Relaxed structures from a DFT study of these cases:
- Os (P63/mmc)
- pseudomorphic Os on Cu(110)

They can include metastable forms and reference structures, such as a clean host or a free molecule. Learned potentials proposed many of the starting structures, and made any amorphous part.

Whole layers (Cu11Os), relaxed in r2SCAN+rVV10 with the first 3 atoms held:
12
Lattice="2.5177 0 0 0 3.5606 0 0 0 34.6" pbc="T T F"
Cu 0 0 2
Cu 1.259 1.78 3.259
Cu 0 0 4.518
Cu 1.259 1.78 5.779
Cu 0 0 7.041
Cu 1.259 1.78 8.302
Cu 0 0 9.564
Cu 1.259 1.78 10.829
Cu 0 0 12.085
Cu 1.259 1.78 13.341
Cu 0 0 14.651
Os 1.259 1.78 15.944

Whole layers (Cu11Os), relaxed in PBEsol with the first 3 atoms held:
12
Lattice="2.52 0 0 0 3.5638 0 0 0 34.6311" pbc="T T F"
Cu 0 0 2.002
Cu 1.26 1.782 3.262
Cu 0 0 4.522
Cu 1.26 1.782 5.781
Cu 0 0 7.043
Cu 1.26 1.782 8.303
Cu 0 0 9.565
Cu 1.26 1.782 10.829
Cu 0 0 12.084
Cu 1.26 1.782 13.341
Cu 0 0 14.651
Os 1.26 1.782 15.937

Whole layers (Cu11Os), relaxed in rev-vdW-DF2 with the first 3 atoms held:
12
Lattice="2.5511 0 0 0 3.6078 0 0 0 35.0588" pbc="T T F"
Cu 0 0 2.026
Cu 1.276 1.804 3.302
Cu 0 0 4.578
Cu 1.276 1.804 5.853
Cu 0 0 7.13
Cu 1.276 1.804 8.407
Cu 0 0 9.683
Cu 1.276 1.804 10.963
Cu 0 0 12.234
Cu 1.276 1.804 13.505
Cu 0 0 14.838
Os 1.276 1.804 16.121

Whole layers (Cu11Os), relaxed in RPBE with the first 3 atoms held:
12
Lattice="2.5973 0 0 0 3.6731 0 0 0 35.6934" pbc="T T F"
Cu 0 0 2.063
Cu 1.299 1.837 3.362
Cu 0 0 4.661
Cu 1.299 1.837 5.959
Cu 0 0 7.259
Cu 1.299 1.837 8.559
Cu 0 0 9.857
Cu 1.299 1.837 11.163
Cu 0 0 12.454
Cu 1.299 1.837 13.749
Cu 0 0 15.125
Os 1.299 1.837 16.376

Whole layers (Cu11Os2), relaxed in PBEsol with the first 3 atoms held:
13
Lattice="2.52 0 0 0 3.5638 0 0 0 34.6311" pbc="T T F"
Cu 0 0 2.002
Cu 1.26 1.782 3.262
Cu 0 0 4.522
Cu 1.26 1.782 5.779
Cu 2.52 0 7.037
Cu 1.259 1.782 8.296
Cu 2.519 0 9.553
Cu 1.259 1.782 10.817
Cu 2.519 0 12.062
Cu 1.258 1.782 13.35
Cu 2.518 0 14.544
Os 1.258 1.782 16.056
Os 2.518 0 17.244

Whole layers (Cu11Os2), relaxed in rev-vdW-DF2 with the first 3 atoms held:
13
Lattice="2.5511 0 0 0 3.6078 0 0 0 35.0588" pbc="T T F"
Cu 0 0 2.026
Cu 1.276 1.804 3.302
Cu 0 0 4.578
Cu 1.276 1.804 5.851
Cu 0 0 7.126
Cu 1.276 1.804 8.4
Cu 0 0 9.673
Cu 1.276 1.804 10.953
Cu 0 0 12.213
Cu 1.276 1.804 13.519
Cu 0 0 14.721
Os 1.276 1.804 16.253
Os 0 0 17.43

Whole layers (Cu11Os2), relaxed in RPBE with the first 3 atoms held:
13
Lattice="2.5973 0 0 0 3.6731 0 0 0 35.6934" pbc="T T F"
Cu 0 0 2.063
Cu 1.299 1.837 3.362
Cu 0 0 4.661
Cu 1.299 1.837 5.956
Cu 0 0 7.254
Cu 1.299 1.837 8.551
Cu 0 0 9.847
Cu 1.299 1.837 11.149
Cu 0 0 12.433
Cu 1.299 1.837 13.762
Cu 0 0 14.983
Os 1.299 1.837 16.531
Os 0 0 17.674

Whole layers (Cu11Os2), relaxed in r2SCAN+rVV10 with the first 3 atoms held:
13
Lattice="2.5177 0 0 0 3.5606 0 0 0 34.6" pbc="T T F"
Cu 0 0 2
Cu 1.259 1.78 3.259
Cu 0 0 4.518
Cu 1.258 1.78 5.776
Cu 2.517 0 7.033
Cu 1.258 1.78 8.291
Cu 2.516 0 9.547
Cu 1.257 1.78 10.811
Cu 2.516 0 12.054
Cu 1.256 1.78 13.342
Cu 2.515 0 14.531
Os 1.255 1.78 16.052
Os 2.514 0 17.245

Whole layers (Cu11Os2), relaxed in r2SCAN+rVV10 with the first 3 atoms held:
13
Lattice="2.5177 0 0 0 3.5606 0 0 0 34.6" pbc="T T F"
Cu 0 0 2
Cu 1.259 1.78 3.259
Cu 0 0 4.518
Cu 1.259 1.78 5.774
Cu 0 0 7.034
Cu 1.259 1.78 8.289
Cu 0 0 9.548
Cu 1.259 1.78 10.806
Cu 0 0 12.058
Cu 1.259 1.78 13.334
Cu 0 0 14.553
Os 1.259 1.78 16.116
Os 1.259 0 17.622

Whole layers (Cu11Os2), relaxed in r2SCAN+rVV10 with the first 3 atoms held:
13
Lattice="2.5177 0 0 0 3.5606 0 0 0 34.6" pbc="T T F"
Cu 0 0 2
Cu 1.259 1.78 3.259
Cu 0 0 4.518
Cu 1.259 1.78 5.776
Cu 0 0 7.034
Cu 1.259 1.78 8.294
Cu 0 0 9.548
Cu 1.259 1.78 10.818
Cu 0 0 12.043
Cu 1.259 1.78 13.376
Cu 0 0 14.485
Os 0 1.78 16.292
Os 1.259 0 17.462

Whole layers (Cu11Os2), relaxed in r2SCAN+rVV10 with the first 3 atoms held:
13
Lattice="2.5177 0 0 0 3.5606 0 0 0 34.6" pbc="T T F"
Cu 0 0 2
Cu 1.259 1.78 3.259
Cu 0 0 4.518
Cu 1.259 1.78 5.775
Cu 0 0 7.036
Cu 1.259 1.78 8.293
Cu 0 0 9.551
Cu 1.259 1.78 10.815
Cu 0 0 12.054
Cu 1.259 1.78 13.371
Cu 0 0 14.501
Os 0 1.78 16.369
Os 0 0 17.854

Whole layers (Cu11Os3), relaxed in PBEsol with the first 3 atoms held:
14
Lattice="2.52 0 0 0 3.5638 0 0 0 34.6311" pbc="T T F"
Cu 0 0 2.002
Cu 1.26 1.782 3.262
Cu 0 0 4.522
Cu 1.259 1.782 5.777
Cu 2.519 0 7.036
Cu 1.258 1.782 8.293
Cu 2.517 0 9.553
Cu 1.256 1.782 10.813
Cu 2.515 0 12.063
Cu 1.254 1.782 13.346
Cu 2.514 0 14.564
Os 1.254 1.782 16.024
Os 2.514 0 17.387
Os 1.254 1.782 18.741

Whole layers (Cu11Os3), relaxed in rev-vdW-DF2 with the first 3 atoms held:
14
Lattice="2.5511 0 0 0 3.6078 0 0 0 35.0588" pbc="T T F"
Cu 0 0 2.026
Cu 1.276 1.804 3.302
Cu 0 0 4.578
Cu 1.275 1.804 5.849
Cu 2.551 0 7.123
Cu 1.275 1.804 8.395
Cu 2.55 0 9.67
Cu 1.274 1.804 10.945
Cu 2.549 0 12.212
Cu 1.273 1.804 13.508
Cu 2.548 0 14.74
Os 1.273 1.804 16.211
Os 2.549 0 17.571
Os 1.273 1.804 18.923

Whole layers (Cu11Os3), relaxed in RPBE with the first 3 atoms held:
14
Lattice="2.5973 0 0 0 3.6731 0 0 0 35.6934" pbc="T T F"
Cu 0 0 2.063
Cu 1.299 1.837 3.362
Cu 0 0 4.661
Cu 1.298 1.837 5.955
Cu 2.596 0 7.252
Cu 1.297 1.837 8.546
Cu 2.595 0 9.846
Cu 1.295 1.837 11.142
Cu 2.593 0 12.435
Cu 1.294 1.837 13.75
Cu 2.592 0 15.016
Os 1.293 1.837 16.485
Os 2.592 0 17.847
Os 1.293 1.837 19.16

Whole layers (Cu11Os3), relaxed in r2SCAN+rVV10 with the first 3 atoms held:
14
Lattice="2.5177 0 0 0 3.5606 0 0 0 34.6" pbc="T T F"
Cu 0 0 2
Cu 1.259 1.78 3.259
Cu 0 0 4.518
Cu 1.259 1.78 5.776
Cu 0 0 7.033
Cu 1.259 1.78 8.29
Cu 0 0 9.549
Cu 1.259 1.78 10.807
Cu 0 0 12.064
Cu 1.259 1.78 13.321
Cu 0 0 14.583
Os 1.259 1.78 16.012
Os 1.259 0 17.934
Os 1.259 1.78 19.489

Whole layers (Cu11Os3), relaxed in r2SCAN+rVV10 with the first 3 atoms held:
14
Lattice="2.5177 0 0 0 3.5606 0 0 0 34.6" pbc="T T F"
Cu 0 0 2
Cu 1.259 1.78 3.259
Cu 0 0 4.518
Cu 1.259 1.78 5.774
Cu 2.517 0 7.031
Cu 1.258 1.78 8.287
Cu 2.517 0 9.546
Cu 1.258 1.78 10.805
Cu 2.517 0 12.053
Cu 1.258 1.78 13.334
Cu 2.516 0 14.548
Os 1.257 1.78 16.016
Os 2.516 0 17.385
Os 1.257 1.78 18.741

Whole layers (Cu11Os3), relaxed in r2SCAN+rVV10 with the first 3 atoms held:
14
Lattice="2.5177 0 0 0 3.5606 0 0 0 34.6" pbc="T T F"
Cu 0 0 2
Cu 1.259 1.78 3.259
Cu 0 0 4.518
Cu 1.259 1.78 5.775
Cu 0 0 7.033
Cu 1.259 1.78 8.291
Cu 0 0 9.545
Cu 1.259 1.78 10.815
Cu 0 0 12.04
Cu 1.259 1.78 13.38
Cu 0 0 14.479
Os 0 1.78 16.187
Os 1.259 0 17.701
Os 1.259 1.78 19.351

Whole layers (Cu11Os3), relaxed in r2SCAN+rVV10 with the first 3 atoms held:
14
Lattice="2.5177 0 0 0 3.5606 0 0 0 34.6" pbc="T T F"
Cu 0 0 2
Cu 1.259 1.78 3.259
Cu 0 0 4.518
Cu 1.259 1.78 5.775
Cu 0 0 7.033
Cu 1.259 1.78 8.29
Cu 0 0 9.547
Cu 1.259 1.78 10.811
Cu 0 0 12.045
Cu 1.259 1.78 13.369
Cu 0 0 14.481
Os 0 1.78 16.196
Os 0 0 18.069
Os 1.259 1.78 19.338

Whole layers (Cu11Os3), relaxed in r2SCAN+rVV10 with the first 3 atoms held:
14
Lattice="2.5177 0 0 0 3.5606 0 0 0 34.6" pbc="T T F"
Cu 0 0 2
Cu 1.259 1.78 3.259
Cu 0 0 4.518
Cu 1.257 1.78 5.776
Cu 2.514 0 7.035
Cu 1.253 1.78 8.293
Cu 2.51 0 9.55
Cu 1.249 1.78 10.816
Cu 2.506 0 12.06
Cu 1.246 1.78 13.34
Cu 2.504 0 14.562
Os 1.245 1.78 15.993
Os 2.504 0 17.515
Os 2.505 1.78 19.159

Whole layers (Cu11Os), relaxed in r2SCAN+rVV10 with the first 3 atoms held:
12
Lattice="2.5177 0 0 0 3.5606 0 0 0 34.6" pbc="T T F"
Cu 0 0 2
Cu 1.259 1.78 3.259
Cu 0 0 4.518
Cu 1.259 1.78 5.776
Cu 0 0 7.049
Cu 1.259 1.78 8.297
Cu 0 0 9.578
Cu 1.259 1.78 10.82
Cu 0 0 12.101
Cu 1.259 1.78 13.349
Os 0 0 14.792
Cu 1.259 1.78 16.069

Whole layers (Cu11Os), relaxed in PBEsol with the first 3 atoms held:
12
Lattice="2.52 0 0 0 3.5638 0 0 0 34.6311" pbc="T T F"
Cu 0 0 2.002
Cu 1.26 1.782 3.262
Cu 0 0 4.522
Cu 1.26 1.782 5.779
Cu 0 0 7.053
Cu 1.26 1.782 8.302
Cu 0 0 9.583
Cu 1.26 1.782 10.826
Cu 0 0 12.109
Cu 1.26 1.782 13.358
Os 0 0 14.791
Cu 1.26 1.782 16.06

Whole layers (Cu11Os), relaxed in rev-vdW-DF2 with the first 3 atoms held:
12
Lattice="2.5511 0 0 0 3.6078 0 0 0 35.0588" pbc="T T F"
Cu 0 0 2.026
Cu 1.276 1.804 3.302
Cu 0 0 4.578
Cu 1.276 1.804 5.852
Cu 0 0 7.142
Cu 1.276 1.804 8.407
Cu 0 0 9.704
Cu 1.276 1.804 10.963
Cu 0 0 12.262
Cu 1.276 1.804 13.528
Os 0 0 14.967
Cu 1.276 1.804 16.253

Whole layers (Cu11Os), relaxed in RPBE with the first 3 atoms held:
12
Lattice="2.5973 0 0 0 3.6731 0 0 0 35.6934" pbc="T T F"
Cu 0 0 2.063
Cu 1.299 1.837 3.362
Cu 0 0 4.661
Cu 1.299 1.837 5.958
Cu 0 0 7.271
Cu 1.299 1.837 8.559
Cu 0 0 9.881
Cu 1.299 1.837 11.162
Cu 0 0 12.486
Cu 1.299 1.837 13.775
Os 0 0 15.211
Cu 1.299 1.837 16.486
